Relaxed structures from a DFT study of the reaction Si2H6(g) → SiH3* + SiH3* (dissociative adsorption; SiH3 goes to the Si atom and SiH3 to the Ge atom) at two neighbouring rebonded atoms at a step's foot (bare Si and bare Ge) on otherwise H-covered Si(001)-2×1 with rebonded SB steps

They can include metastable forms and reference structures, such as a clean host or a free molecule. Learned potentials proposed many of the starting structures, and made any amorphous part.

A slab (GeH96Si205), relaxed in r2SCAN+rVV10 with the first 128 atoms held:
302
Lattice="15.3748 0 0 0 30.7495 0 0 0 25" pbc="T T F"
H 1.922 0.789 6
H 5.766 0.789 6
H 9.609 0.789 6
H 13.453 0.789 6
H 1.922 3.055 6
H 5.766 3.055 6
H 9.609 3.055 6
H 13.453 3.055 6
H 1.922 4.633 6
H 5.766 4.633 6
H 9.609 4.633 6
H 13.453 4.633 6
H 1.922 6.899 6
H 5.766 6.899 6
H 9.609 6.899 6
H 13.453 6.899 6
H 1.922 8.476 6
H 5.766 8.476 6
H 9.609 8.476 6
H 13.453 8.476 6
H 1.922 10.742 6
H 5.766 10.742 6
H 9.609 10.742 6
H 13.453 10.742 6
H 1.922 12.32 6
H 5.766 12.32 6
H 9.609 12.32 6
H 13.453 12.32 6
H 1.922 14.586 6
H 5.766 14.586 6
H 9.609 14.586 6
H 13.453 14.586 6
H 1.922 16.164 6
H 5.766 16.164 6
H 9.609 16.164 6
H 13.453 16.164 6
H 1.922 18.43 6
H 5.766 18.43 6
H 9.609 18.43 6
H 13.453 18.43 6
H 1.922 20.007 6
H 5.766 20.007 6
H 9.609 20.007 6
H 13.453 20.007 6
H 1.922 22.273 6
H 5.766 22.273 6
H 9.609 22.273 6
H 13.453 22.273 6
H 1.922 23.851 6
H 5.766 23.851 6
H 9.609 23.851 6
H 13.453 23.851 6
H 1.922 26.117 6
H 5.766 26.117 6
H 9.609 26.117 6
H 13.453 26.117 6
H 1.922 27.695 6
H 5.766 27.695 6
H 9.609 27.695 6
H 13.453 27.695 6
H 1.922 29.961 6
H 5.766 29.961 6
H 9.609 29.961 6
H 13.453 29.961 6
Si 1.922 1.922 6.968
Si 5.766 1.922 6.968
Si 9.609 1.922 6.968
Si 13.453 1.922 6.968
Si 1.922 5.766 6.968
Si 5.766 5.766 6.968
Si 9.609 5.766 6.968
Si 13.453 5.766 6.968
Si 1.922 9.609 6.968
Si 5.766 9.609 6.968
Si 9.609 9.609 6.968
Si 13.453 9.609 6.968
Si 1.922 13.453 6.968
Si 5.766 13.453 6.968
Si 9.609 13.453 6.968
Si 13.453 13.453 6.968
Si 1.922 17.297 6.968
Si 5.766 17.297 6.968
Si 9.609 17.297 6.968
Si 13.453 17.297 6.968
Si 1.922 21.14 6.968
Si 5.766 21.14 6.968
Si 9.609 21.14 6.968
Si 13.453 21.14 6.968
Si 1.922 24.984 6.968
Si 5.766 24.984 6.968
Si 9.609 24.984 6.968
Si 13.453 24.984 6.968
Si 1.922 28.828 6.968
Si 5.766 28.828 6.968
Si 9.609 28.828 6.968
Si 13.453 28.828 6.968
Si 0 1.922 8.327
Si 3.844 1.922 8.327
Si 7.687 1.922 8.327
Si 11.531 1.922 8.327
Si 0 5.766 8.327
Si 3.844 5.766 8.327
Si 7.687 5.766 8.327
Si 11.531 5.766 8.327
Si 0 9.609 8.327
Si 3.844 9.609 8.327
Si 7.687 9.609 8.327
Si 11.531 9.609 8.327
Si 0 13.453 8.327
Si 3.844 13.453 8.327
Si 7.687 13.453 8.327
Si 11.531 13.453 8.327
Si 0 17.297 8.327
Si 3.844 17.297 8.327
Si 7.687 17.297 8.327
Si 11.531 17.297 8.327
Si 0 21.14 8.327
Si 3.844 21.14 8.327
Si 7.687 21.14 8.327
Si 11.531 21.14 8.327
Si 0 24.984 8.327
Si 3.844 24.984 8.327
Si 7.687 24.984 8.327
Si 11.531 24.984 8.327
Si 0 28.828 8.327
Si 3.844 28.828 8.327
Si 7.687 28.828 8.327
Si 11.531 28.828 8.327
Si 0 3.844 9.629
Si 3.842 3.843 9.63
Si 7.69 3.844 9.63
Si 11.532 3.844 9.629
Si 3.857 11.523 9.619
Si 7.684 11.529 9.616
Si 11.564 11.527 9.617
Si 15.338 11.527 9.624
Si 3.863 26.911 9.615
Si 7.668 26.911 9.615
Si 11.551 26.911 9.615
Si 15.355 26.911 9.615
Si 3.864 15.381 9.668
Si 7.665 15.381 9.667
Si 11.56 15.381 9.669
Si 15.345 15.38 9.669
Si 3.875 19.218 9.711
Si 7.654 19.219 9.71
Si 11.564 19.219 9.71
Si 15.341 19.219 9.71
Si 3.868 23.057 9.669
Si 7.662 23.057 9.668
Si 11.556 23.057 9.668
Si 15.35 23.057 9.668
Si 3.837 7.716 9.79
Si 7.691 7.714 9.788
Si 11.542 7.715 9.793
Si 15.365 7.718 9.797
Si -0.001 30.719 9.793
Si 3.846 30.719 9.794
Si 7.685 30.719 9.794
Si 11.533 30.719 9.794
Si 1.921 3.843 10.944
Si 5.766 3.839 10.942
Si 9.612 3.844 10.946
Si 13.454 3.844 10.944
Si 1.913 11.495 10.869
Si 9.624 11.508 10.876
Si 1.922 26.939 10.869
Si 9.609 26.941 10.868
Si 5.777 11.588 10.954
Si 13.443 11.562 10.989
Si 1.917 15.379 10.953
Si 9.612 15.386 10.951
Si 1.92 19.218 11.006
Si 9.609 19.222 11.004
Si 1.921 23.056 10.953
Si 9.609 23.058 10.952
Si 5.765 26.857 10.957
Si 13.453 26.857 10.957
Si 5.765 15.437 11.066
Si 13.452 15.415 11.08
Si 5.765 23.01 11.072
Si 13.453 23.009 11.072
Si 1.918 7.758 11.234
Si 5.765 7.756 11.225
Si 9.611 7.757 11.221
Si 5.765 19.221 11.173
Si 13.453 19.218 11.173
Si 1.922 30.678 11.234
Si 5.766 30.658 11.245
Si 9.609 30.678 11.232
Si 13.454 30.657 11.243
Si 13.453 7.799 11.26
Si 1.909 13.392 12.162
Si 9.654 13.407 12.169
Si 1.921 25.043 12.161
Si 9.609 25.045 12.16
Si 5.754 13.481 12.334
Si 1.918 17.268 12.303
Si 9.613 17.275 12.302
Si 1.921 21.167 12.304
Si 9.609 21.171 12.303
Si 5.765 24.967 12.338
Si 13.453 24.967 12.338
Si 1.921 2.009 12.428
Si 5.766 2.002 12.427
Si 9.61 2.007 12.426
Si 13.456 2 12.422
Si 1.92 5.678 12.428
Si 5.764 5.677 12.426
Si 9.615 5.682 12.43
Si 13.455 5.69 12.419
Si 13.427 13.463 12.356
Si 1.908 9.848 12.526
Si 5.726 9.848 12.546
Si 9.742 9.832 12.509
Si 1.922 28.588 12.525
Si 9.609 28.589 12.524
Si 13.382 9.879 12.604
Si 5.763 17.275 12.557
Si 13.451 17.271 12.552
Si 5.765 21.166 12.556
Si 13.452 21.165 12.554
Si 5.765 28.557 12.559
Si 13.453 28.558 12.558
Si 7.76 10.707 13.43
Si 7.76 13.2 13.535
Si 3.845 2.636 13.642
Si 7.687 2.637 13.641
Si 11.536 2.629 13.636
Si 15.373 2.638 13.641
Si 3.842 5.047 13.641
Si 7.689 5.049 13.637
Si 11.542 5.038 13.636
Si 15.37 5.049 13.64
Si 0.049 13.121 13.567
Si 3.773 13.142 13.565
Si 11.467 13.11 13.623
Si 0.062 25.303 13.567
Si 3.781 25.303 13.567
Si 7.75 25.305 13.566
Si 11.469 25.306 13.566
Si 3.804 10.647 13.736
Si 15.371 10.615 13.731
Si 0.024 27.802 13.736
Si 3.819 27.802 13.736
Si 7.711 27.803 13.736
Si 11.507 27.804 13.735
Si 0.112 17.178 13.803
Si 3.725 17.182 13.803
Si 7.804 17.193 13.8
Si 11.417 17.195 13.805
Si 0.115 21.256 13.803
Si 3.727 21.257 13.803
Si 7.803 21.261 13.802
Si 11.415 21.264 13.802
Ge 11.494 10.505 14.144
H 9.921 7.643 14.868
Si 0.703 15.06 14.896
Si 3.124 15.072 14.902
Si 8.426 15.097 14.913
Si 10.844 15.082 14.891
Si 0.711 23.369 14.9
Si 3.131 23.37 14.9
Si 8.399 23.374 14.901
Si 10.82 23.375 14.9
H -0.001 2.111 15.038
H 3.845 2.111 15.04
H 7.688 2.117 15.041
H 11.534 2.106 15.035
H 11.551 5.54 15.044
H 3.847 5.574 15.039
H 7.679 5.576 15.036
H 15.372 5.574 15.038
Si 0.712 19.217 14.979
Si 3.127 19.219 14.98
Si 8.405 19.228 14.982
Si 10.819 19.23 14.979
H 0.051 10.14 15.147
H 3.82 10.146 15.143
H 7.813 10.085 15.068
H 0.039 28.293 15.146
H 3.804 28.293 15.146
H 7.727 28.295 15.145
H 11.491 28.296 15.145
Si 9.889 8.056 16.291
H 0.226 15.069 16.312
H 3.614 15.067 16.314
H 7.911 15.069 16.316
H 11.304 15.108 16.314
H 0.226 23.37 16.313
H 3.616 23.37 16.313
H 7.913 23.373 16.313
H 11.305 23.374 16.313
Si 8.565 9.978 16.445
H 0.22 19.219 16.389
H 3.621 19.218 16.39
H 7.907 19.225 16.39
H 11.311 19.23 16.389
H 9.222 11.29 16.631
H 11.242 8.342 16.818
H 9.243 6.978 17.087
H 7.374 9.878 17.327

A slab (GeH96Si205), relaxed in r2SCAN+rVV10 with the first 128 atoms held:
302
Lattice="15.3748 0 0 0 30.7495 0 0 0 25" pbc="T T F"
H 1.922 0.789 6
H 5.766 0.789 6
H 9.609 0.789 6
H 13.453 0.789 6
H 1.922 3.055 6
H 5.766 3.055 6
H 9.609 3.055 6
H 13.453 3.055 6
H 1.922 4.633 6
H 5.766 4.633 6
H 9.609 4.633 6
H 13.453 4.633 6
H 1.922 6.899 6
H 5.766 6.899 6
H 9.609 6.899 6
H 13.453 6.899 6
H 1.922 8.476 6
H 5.766 8.476 6
H 9.609 8.476 6
H 13.453 8.476 6
H 1.922 10.742 6
H 5.766 10.742 6
H 9.609 10.742 6
H 13.453 10.742 6
H 1.922 12.32 6
H 5.766 12.32 6
H 9.609 12.32 6
H 13.453 12.32 6
H 1.922 14.586 6
H 5.766 14.586 6
H 9.609 14.586 6
H 13.453 14.586 6
H 1.922 16.164 6
H 5.766 16.164 6
H 9.609 16.164 6
H 13.453 16.164 6
H 1.922 18.43 6
H 5.766 18.43 6
H 9.609 18.43 6
H 13.453 18.43 6
H 1.922 20.007 6
H 5.766 20.007 6
H 9.609 20.007 6
H 13.453 20.007 6
H 1.922 22.273 6
H 5.766 22.273 6
H 9.609 22.273 6
H 13.453 22.273 6
H 1.922 23.851 6
H 5.766 23.851 6
H 9.609 23.851 6
H 13.453 23.851 6
H 1.922 26.117 6
H 5.766 26.117 6
H 9.609 26.117 6
H 13.453 26.117 6
H 1.922 27.695 6
H 5.766 27.695 6
H 9.609 27.695 6
H 13.453 27.695 6
H 1.922 29.961 6
H 5.766 29.961 6
H 9.609 29.961 6
H 13.453 29.961 6
Si 1.922 1.922 6.968
Si 5.766 1.922 6.968
Si 9.609 1.922 6.968
Si 13.453 1.922 6.968
Si 1.922 5.766 6.968
Si 5.766 5.766 6.968
Si 9.609 5.766 6.968
Si 13.453 5.766 6.968
Si 1.922 9.609 6.968
Si 5.766 9.609 6.968
Si 9.609 9.609 6.968
Si 13.453 9.609 6.968
Si 1.922 13.453 6.968
Si 5.766 13.453 6.968
Si 9.609 13.453 6.968
Si 13.453 13.453 6.968
Si 1.922 17.297 6.968
Si 5.766 17.297 6.968
Si 9.609 17.297 6.968
Si 13.453 17.297 6.968
Si 1.922 21.14 6.968
Si 5.766 21.14 6.968
Si 9.609 21.14 6.968
Si 13.453 21.14 6.968
Si 1.922 24.984 6.968
Si 5.766 24.984 6.968
Si 9.609 24.984 6.968
Si 13.453 24.984 6.968
Si 1.922 28.828 6.968
Si 5.766 28.828 6.968
Si 9.609 28.828 6.968
Si 13.453 28.828 6.968
Si 0 1.922 8.327
Si 3.844 1.922 8.327
Si 7.687 1.922 8.327
Si 11.531 1.922 8.327
Si 0 5.766 8.327
Si 3.844 5.766 8.327
Si 7.687 5.766 8.327
Si 11.531 5.766 8.327
Si 0 9.609 8.327
Si 3.844 9.609 8.327
Si 7.687 9.609 8.327
Si 11.531 9.609 8.327
Si 0 13.453 8.327
Si 3.844 13.453 8.327
Si 7.687 13.453 8.327
Si 11.531 13.453 8.327
Si 0 17.297 8.327
Si 3.844 17.297 8.327
Si 7.687 17.297 8.327
Si 11.531 17.297 8.327
Si 0 21.14 8.327
Si 3.844 21.14 8.327
Si 7.687 21.14 8.327
Si 11.531 21.14 8.327
Si 0 24.984 8.327
Si 3.844 24.984 8.327
Si 7.687 24.984 8.327
Si 11.531 24.984 8.327
Si 0 28.828 8.327
Si 3.844 28.828 8.327
Si 7.687 28.828 8.327
Si 11.531 28.828 8.327
Si 3.841 3.844 9.63
Si 7.687 3.844 9.631
Si 11.531 3.844 9.629
Si 15.372 3.844 9.629
Si 3.859 11.524 9.619
Si 7.688 11.529 9.617
Si 11.566 11.527 9.617
Si 15.338 11.527 9.623
Si 3.863 26.91 9.616
Si 7.668 26.911 9.615
Si 11.551 26.911 9.615
Si 15.355 26.911 9.615
Si 3.865 15.381 9.669
Si 7.667 15.38 9.668
Si 11.56 15.381 9.67
Si 15.345 15.38 9.668
Si 3.876 19.218 9.711
Si 7.655 19.219 9.71
Si 11.565 19.219 9.71
Si 15.341 19.219 9.71
Si 3.868 23.057 9.669
Si 7.662 23.057 9.668
Si 11.556 23.057 9.668
Si 15.35 23.057 9.668
Si 3.837 7.715 9.79
Si 7.69 7.715 9.788
Si 11.543 7.715 9.793
Si 15.365 7.718 9.796
Si 3.844 30.719 9.794
Si 7.686 30.719 9.794
Si 11.533 30.719 9.794
Si 15.371 30.719 9.793
Si 1.918 3.841 10.943
Si 5.763 3.84 10.945
Si 9.609 3.844 10.944
Si 13.451 3.847 10.946
Si 1.914 11.496 10.867
Si 9.627 11.504 10.878
Si 1.921 26.939 10.869
Si 9.609 26.941 10.868
Si 5.78 11.586 10.953
Si 13.445 11.562 10.989
Si 1.917 15.38 10.952
Si 9.612 15.381 10.955
Si 1.921 19.218 11.006
Si 9.61 19.221 11.004
Si 1.921 23.055 10.953
Si 9.609 23.058 10.951
Si 5.765 26.857 10.957
Si 13.453 26.858 10.957
Si 5.767 15.436 11.067
Si 13.452 15.414 11.081
Si 5.765 23.009 11.072
Si 13.453 23.009 11.072
Si 1.918 7.758 11.233
Si 5.763 7.756 11.227
Si 9.611 7.76 11.219
Si 5.765 19.22 11.173
Si 13.454 19.217 11.173
Si 1.919 30.676 11.232
Si 5.765 30.655 11.243
Si 9.609 30.679 11.233
Si 13.452 30.659 11.245
Si 13.455 7.803 11.259
Si 1.908 13.392 12.159
Si 9.661 13.401 12.175
Si 1.921 25.042 12.161
Si 9.609 25.045 12.16
Si 5.756 13.478 12.334
Si 1.919 17.268 12.303
Si 9.614 17.274 12.302
Si 1.921 21.167 12.304
Si 9.61 21.171 12.302
Si 5.765 24.967 12.338
Si 13.453 24.967 12.337
Si 1.916 2.005 12.425
Si 5.764 1.998 12.424
Si 9.611 2.009 12.428
Si 13.451 2.004 12.425
Si 1.915 5.676 12.426
Si 5.758 5.677 12.434
Si 9.613 5.684 12.423
Si 13.451 5.695 12.419
Si 13.425 13.461 12.357
Si 1.909 9.848 12.525
Si 5.733 9.848 12.545
Si 9.76 9.831 12.511
Si 1.921 28.587 12.525
Si 9.609 28.589 12.525
Si 13.379 9.882 12.604
Si 5.764 17.275 12.558
Si 13.451 17.27 12.551
Si 5.765 21.166 12.556
Si 13.453 21.165 12.554
Si 5.765 28.556 12.559
Si 13.453 28.558 12.559
Si 7.772 10.701 13.419
Si 7.763 13.204 13.539
Si 3.84 2.625 13.637
Si 7.685 2.632 13.638
Si 11.532 2.642 13.642
Si 15.37 2.638 13.641
Si 3.833 5.033 13.64
Si 7.69 5.042 13.631
Si 15.366 5.049 13.639
Si 11.535 5.054 13.639
Si 0.049 13.121 13.565
Si 3.773 13.145 13.562
Si 11.471 13.101 13.633
Si 0.062 25.303 13.567
Si 3.781 25.303 13.567
Si 7.75 25.305 13.566
Si 11.469 25.306 13.566
Si 15.372 10.614 13.728
Si 3.807 10.653 13.729
Si 0.023 27.801 13.736
Si 3.819 27.802 13.736
Si 7.711 27.803 13.736
Si 11.507 27.804 13.736
Si 0.112 17.177 13.803
Si 3.725 17.182 13.803
Si 7.805 17.195 13.799
Si 11.418 17.195 13.805
Si 0.115 21.255 13.803
Si 3.727 21.256 13.803
Si 7.803 21.261 13.802
Si 11.416 21.264 13.802
Ge 11.503 10.482 14.175
Si 0.703 15.058 14.895
Si 3.123 15.072 14.902
Si 8.43 15.102 14.915
Si 10.849 15.081 14.891
Si 0.711 23.369 14.9
Si 3.131 23.369 14.9
Si 8.399 23.373 14.9
Si 10.82 23.375 14.899
H 3.841 2.102 15.036
H 7.685 2.116 15.04
H 11.529 2.116 15.04
H 15.373 2.111 15.039
H 3.824 5.542 15.045
H 7.691 5.559 15.036
H 11.527 5.58 15.037
H 15.373 5.574 15.038
H 5.414 7.655 15.016
Si 0.712 19.216 14.979
Si 3.127 19.219 14.98
Si 8.406 19.228 14.982
Si 10.82 19.23 14.978
H 9.047 8.093 15.079
H 0.052 10.14 15.144
H 3.817 10.159 15.139
H 7.853 10.22 15.141
H 0.039 28.293 15.146
H 3.804 28.294 15.145
H 7.726 28.295 15.145
H 11.491 28.296 15.145
Si 8.149 8.898 15.935
Si 6.049 7.949 16.323
H 0.226 15.067 16.312
H 3.615 15.066 16.313
H 7.913 15.074 16.316
H 11.306 15.113 16.314
H 0.226 23.369 16.313
H 3.616 23.37 16.314
H 7.914 23.373 16.313
H 11.305 23.374 16.312
H 0.22 19.218 16.389
H 3.621 19.218 16.39
H 7.908 19.225 16.39
H 11.313 19.23 16.389
H 6.23 6.7 17.101
H 5.226 8.91 17.095
H 8.849 9.389 17.145

A slab (GeH96Si205), relaxed in r2SCAN+rVV10 with the first 128 atoms held:
302
Lattice="15.3748 0 0 0 30.7495 0 0 0 25" pbc="T T F"
H 1.922 0.789 6
H 5.766 0.789 6
H 9.609 0.789 6
H 13.453 0.789 6
H 1.922 3.055 6
H 5.766 3.055 6
H 9.609 3.055 6
H 13.453 3.055 6
H 1.922 4.633 6
H 5.766 4.633 6
H 9.609 4.633 6
H 13.453 4.633 6
H 1.922 6.899 6
H 5.766 6.899 6
H 9.609 6.899 6
H 13.453 6.899 6
H 1.922 8.476 6
H 5.766 8.476 6
H 9.609 8.476 6
H 13.453 8.476 6
H 1.922 10.742 6
H 5.766 10.742 6
H 9.609 10.742 6
H 13.453 10.742 6
H 1.922 12.32 6
H 5.766 12.32 6
H 9.609 12.32 6
H 13.453 12.32 6
H 1.922 14.586 6
H 5.766 14.586 6
H 9.609 14.586 6
H 13.453 14.586 6
H 1.922 16.164 6
H 5.766 16.164 6
H 9.609 16.164 6
H 13.453 16.164 6
H 1.922 18.43 6
H 5.766 18.43 6
H 9.609 18.43 6
H 13.453 18.43 6
H 1.922 20.007 6
H 5.766 20.007 6
H 9.609 20.007 6
H 13.453 20.007 6
H 1.922 22.273 6
H 5.766 22.273 6
H 9.609 22.273 6
H 13.453 22.273 6
H 1.922 23.851 6
H 5.766 23.851 6
H 9.609 23.851 6
H 13.453 23.851 6
H 1.922 26.117 6
H 5.766 26.117 6
H 9.609 26.117 6
H 13.453 26.117 6
H 1.922 27.695 6
H 5.766 27.695 6
H 9.609 27.695 6
H 13.453 27.695 6
H 1.922 29.961 6
H 5.766 29.961 6
H 9.609 29.961 6
H 13.453 29.961 6
Si 1.922 1.922 6.968
Si 5.766 1.922 6.968
Si 9.609 1.922 6.968
Si 13.453 1.922 6.968
Si 1.922 5.766 6.968
Si 5.766 5.766 6.968
Si 9.609 5.766 6.968
Si 13.453 5.766 6.968
Si 1.922 9.609 6.968
Si 5.766 9.609 6.968
Si 9.609 9.609 6.968
Si 13.453 9.609 6.968
Si 1.922 13.453 6.968
Si 5.766 13.453 6.968
Si 9.609 13.453 6.968
Si 13.453 13.453 6.968
Si 1.922 17.297 6.968
Si 5.766 17.297 6.968
Si 9.609 17.297 6.968
Si 13.453 17.297 6.968
Si 1.922 21.14 6.968
Si 5.766 21.14 6.968
Si 9.609 21.14 6.968
Si 13.453 21.14 6.968
Si 1.922 24.984 6.968
Si 5.766 24.984 6.968
Si 9.609 24.984 6.968
Si 13.453 24.984 6.968
Si 1.922 28.828 6.968
Si 5.766 28.828 6.968
Si 9.609 28.828 6.968
Si 13.453 28.828 6.968
Si 0 1.922 8.327
Si 3.844 1.922 8.327
Si 7.687 1.922 8.327
Si 11.531 1.922 8.327
Si 0 5.766 8.327
Si 3.844 5.766 8.327
Si 7.687 5.766 8.327
Si 11.531 5.766 8.327
Si 0 9.609 8.327
Si 3.844 9.609 8.327
Si 7.687 9.609 8.327
Si 11.531 9.609 8.327
Si 0 13.453 8.327
Si 3.844 13.453 8.327
Si 7.687 13.453 8.327
Si 11.531 13.453 8.327
Si 0 17.297 8.327
Si 3.844 17.297 8.327
Si 7.687 17.297 8.327
Si 11.531 17.297 8.327
Si 0 21.14 8.327
Si 3.844 21.14 8.327
Si 7.687 21.14 8.327
Si 11.531 21.14 8.327
Si 0 24.984 8.327
Si 3.844 24.984 8.327
Si 7.687 24.984 8.327
Si 11.531 24.984 8.327
Si 0 28.828 8.327
Si 3.844 28.828 8.327
Si 7.687 28.828 8.327
Si 11.531 28.828 8.327
Si -0.001 3.844 9.629
Si 3.842 3.844 9.63
Si 7.689 3.844 9.63
Si 11.532 3.843 9.629
Si 3.856 11.524 9.616
Si 7.689 11.528 9.62
Si 11.56 11.525 9.621
Si 15.337 11.527 9.622
Si 3.863 26.911 9.616
Si 7.668 26.911 9.616
Si 11.551 26.911 9.615
Si 15.355 26.911 9.615
Si 3.862 15.382 9.667
Si 7.666 15.38 9.667
Si 11.561 15.382 9.668
Si 15.343 15.38 9.669
Si 3.875 19.218 9.711
Si 7.654 19.219 9.711
Si 11.564 19.219 9.71
Si 15.34 19.219 9.71
Si 3.868 23.057 9.669
Si 7.662 23.057 9.668
Si 11.556 23.057 9.668
Si 15.349 23.057 9.668
Si 3.838 7.716 9.79
Si 7.693 7.716 9.789
Si 11.543 7.715 9.794
Si 15.367 7.717 9.795
Si 3.845 30.719 9.795
Si 7.686 30.719 9.795
Si 11.533 30.719 9.794
Si 15.372 30.719 9.794
Si 1.921 3.843 10.944
Si 5.766 3.84 10.942
Si 9.611 3.843 10.944
Si 13.453 3.846 10.945
Si 1.912 11.495 10.866
Si 9.623 11.496 10.893
Si 5.775 11.59 10.948
Si 9.614 15.383 10.95
Si 1.921 26.94 10.869
Si 9.609 26.941 10.868
Si 13.443 11.561 10.988
Si 1.916 15.381 10.951
Si 1.92 19.218 11.006
Si 9.609 19.221 11.005
Si 1.921 23.056 10.953
Si 9.609 23.058 10.952
Si 5.765 26.858 10.957
Si 13.453 26.858 10.957
Si 5.762 15.44 11.062
Si 13.451 15.412 11.083
Si 5.765 23.01 11.072
Si 13.453 23.009 11.072
Si 1.919 7.757 11.232
Si 5.766 7.756 11.225
Si 9.612 7.758 11.225
Si 5.764 19.221 11.173
Si 13.452 19.216 11.174
Si 1.921 30.679 11.234
Si 5.765 30.659 11.245
Si 9.61 30.68 11.234
Si 13.453 30.66 11.245
Si 13.458 7.799 11.256
Si 1.904 13.393 12.157
Si 9.664 13.405 12.169
Si 1.921 25.043 12.161
Si 9.609 25.045 12.16
Si 5.748 13.484 12.326
Si 1.917 17.268 12.303
Si 9.613 17.272 12.302
Si 1.92 21.168 12.304
Si 9.609 21.17 12.303
Si 5.765 24.967 12.338
Si 13.452 24.967 12.337
Si 1.921 2.01 12.429
Si 5.766 2.003 12.428
Si 9.612 2.01 12.428
Si 13.453 2.004 12.425
Si 1.919 5.678 12.428
Si 5.765 5.677 12.428
Si 9.614 5.68 12.423
Si 13.454 5.693 12.418
Si 13.422 13.459 12.36
Si 1.91 9.847 12.523
Si 9.766 9.822 12.542
Si 5.728 9.853 12.54
Si 1.921 28.588 12.525
Si 9.609 28.589 12.524
Si 13.386 9.876 12.597
Si 5.761 17.276 12.556
Si 13.449 17.269 12.553
Si 5.764 21.167 12.556
Si 13.452 21.164 12.554
Si 5.765 28.558 12.559
Si 13.453 28.559 12.559
Si 7.765 10.71 13.415
Si 7.758 13.204 13.514
Si 3.844 2.637 13.642
Si 7.688 2.639 13.64
Si 11.534 2.643 13.641
Si 15.372 2.64 13.641
Si 3.842 5.048 13.641
Si 7.691 5.05 13.637
Si 11.537 5.054 13.638
Si 15.369 5.051 13.639
Si 0.047 13.118 13.566
Si 3.768 13.144 13.558
Si 11.467 13.098 13.636
Si 0.061 25.304 13.567
Si 3.78 25.304 13.567
Si 7.749 25.305 13.566
Si 11.468 25.307 13.566
Si 0 10.612 13.726
Si 3.806 10.652 13.729
Si 0.023 27.802 13.736
Si 3.819 27.802 13.736
Si 7.711 27.804 13.736
Si 11.507 27.804 13.735
Si 0.11 17.177 13.803
Si 3.723 17.182 13.803
Si 7.802 17.193 13.799
Si 11.415 17.193 13.808
Si 0.113 21.256 13.803
Si 3.726 21.257 13.803
Si 7.802 21.261 13.802
Si 11.414 21.264 13.803
Ge 11.526 10.475 14.182
Si 0.701 15.057 14.895
Si 3.122 15.07 14.899
Si 8.423 15.093 14.904
Si 10.841 15.078 14.891
Si 0.71 23.37 14.9
Si 3.131 23.37 14.9
Si 8.398 23.374 14.9
Si 10.819 23.375 14.899
H -0.001 2.113 15.039
H 3.844 2.113 15.04
H 7.687 2.117 15.04
H 11.532 2.116 15.039
H 3.846 5.575 15.039
H 7.688 5.577 15.035
H 11.532 5.579 15.036
H 15.373 5.576 15.037
Si 0.71 19.216 14.979
Si 3.125 19.219 14.98
Si 8.403 19.227 14.981
Si 10.818 19.229 14.979
H 0.054 10.138 15.143
H 7.756 10.122 15.108
H 3.829 10.154 15.138
H 0.04 28.293 15.145
H 3.803 28.293 15.146
H 7.726 28.295 15.145
H 11.491 28.295 15.145
H 5.672 12.856 16
H 9.293 11.7 16.149
H 7.901 15.043 16.306
H 0.226 15.065 16.312
H 3.618 15.057 16.309
H 11.288 15.106 16.319
H 0.226 23.369 16.313
H 3.616 23.369 16.313
H 7.912 23.373 16.313
H 11.305 23.373 16.313
Si 8.107 10.866 16.444
H 0.218 19.218 16.39
H 3.621 19.218 16.39
H 7.904 19.223 16.39
H 11.309 19.229 16.39
Si 6.19 12.029 17.116
H 8.464 9.735 17.338
H 5.165 11.049 17.547
H 6.574 12.896 18.257
